Relaxed surfaces of CsAu4 (P-6m2)

Miller indices refer to the conventional cell with roughly a = 5.5 Å, c = 6.2 Å. A slab's termination, or an adsorbate's site, needn't be the most stable one. Unless it was free, the lattice is the bulk crystal's, which may come from another functional.

A (0001) slab (16 Au and 4 Cs atoms), relaxed in r2SCAN+rVV10 with the first 2 atoms held:
20
Lattice="5.4797 0 0 0 9.4911 0 0 0 29.0568" pbc="T T F"
Cs 0 0 14.528
Cs 2.74 4.746 14.528
Cs 0 3.439 8.684
Au 2.74 3.448 11.323
Au 0 8.194 11.258
Au 2.74 8.198 11.278
Au 1.37 1.084 11.365
Au 4.11 1.084 11.365
Au 1.365 5.822 11.361
Au 4.114 5.822 11.361
Au 0 3.45 11.863
Au 2.74 8.195 17.194
Au 1.375 1.076 17.696
Au 4.105 1.076 17.696
Au 1.37 5.83 17.692
Au 4.109 5.83 17.692
Au 0 8.193 17.733
Au 2.74 3.448 17.799
Au 0 3.453 17.779
Cs 2.74 8.185 20.373

A (0001) slab (8 Au and 2 Cs atoms), relaxed in r2SCAN+rVV10 with the first 5 atoms held:
10
Lattice="5.4797 0 0 -2.7399 4.7456 0 0 0 25.8876" pbc="T T F"
Au 0 1.589 11.359
Au 2.74 1.582 11.359
Au -1.363 3.951 11.359
Au 1.363 3.951 11.359
Cs 0 0 14.528
Cs 0 0 8.392
Au 2.74 1.582 17.601
Au 0 1.585 17.674
Au -1.367 3.953 17.674
Au 1.367 3.953 17.674

A (10-12) slab (24 Au and 6 Cs atoms), relaxed in r2SCAN+rVV10 with the first 10 atoms held:
30
Lattice="5.4797 0 0 0 11.413 0 0 0 30.8816" pbc="T T F"
Au 0 0.889 13.465
Au 2.74 0.895 13.461
Cs 0 5.28 14.344
Au 1.363 10.326 14.785
Au 4.116 10.326 14.785
Au 0 8.362 16.097
Au 2.74 8.356 16.101
Cs 2.74 1.334 16.979
Au 1.376 6.379 17.421
Au 4.103 6.379 17.421
Au 2.74 9.083 8.745
Au 0 9.036 8.812
Cs 0 0.995 9.479
Au 1.372 6.792 9.553
Au 4.107 6.792 9.553
Au 0 4.778 10.774
Au 2.74 4.795 10.81
Au 1.376 2.853 12.153
Au 4.104 2.853 12.153
Cs 2.74 8.618 12.152
Au 0 4.412 18.729
Au 2.74 4.378 18.677
Cs 0 9.721 18.979
Au 1.367 2.487 20.111
Au 4.112 2.487 20.111
Au 2.74 0.411 21.239
Au 0 0.521 21.423
Cs 2.74 6.266 21.453
Au 1.368 9.64 22.212
Au 4.112 9.64 22.212

A (10-13) slab (24 Au and 6 Cs atoms), relaxed in r2SCAN+rVV10 with the first 13 atoms held:
30
Lattice="5.4797 0 0 2.7399 15.5839 0 0 0 27.6422" pbc="T T F"
Cs 5.48 12.538 11.732
Au 2.74 4.023 12.053
Au 5.48 4.03 12.05
Au 1.376 1.852 13.02
Au 4.103 1.852 13.02
Cs 2.74 8.202 13.662
Au 2.74 15.272 13.983
Au 5.48 15.279 13.98
Au 4.103 13.101 14.95
Au 6.856 13.101 14.95
Cs 5.48 3.867 15.592
Au 2.74 10.943 15.911
Au 5.48 10.936 15.914
Au 5.48 12.847 8.458
Au 2.74 12.843 8.608
Au 4.11 10.53 9.21
Au 6.85 10.53 9.21
Cs 5.48 0.652 9.922
Au 2.74 8.343 10.107
Au 5.48 8.366 10.172
Au 1.368 6.174 11.064
Au 4.111 6.174 11.064
Au 4.11 8.748 16.85
Au 6.849 8.748 16.85
Cs 2.74 0.665 17.163
Au 2.74 6.342 17.204
Au 5.48 6.578 17.783
Au 1.384 4.345 18.68
Au 4.096 4.345 18.68
Cs 2.74 7.556 20.183
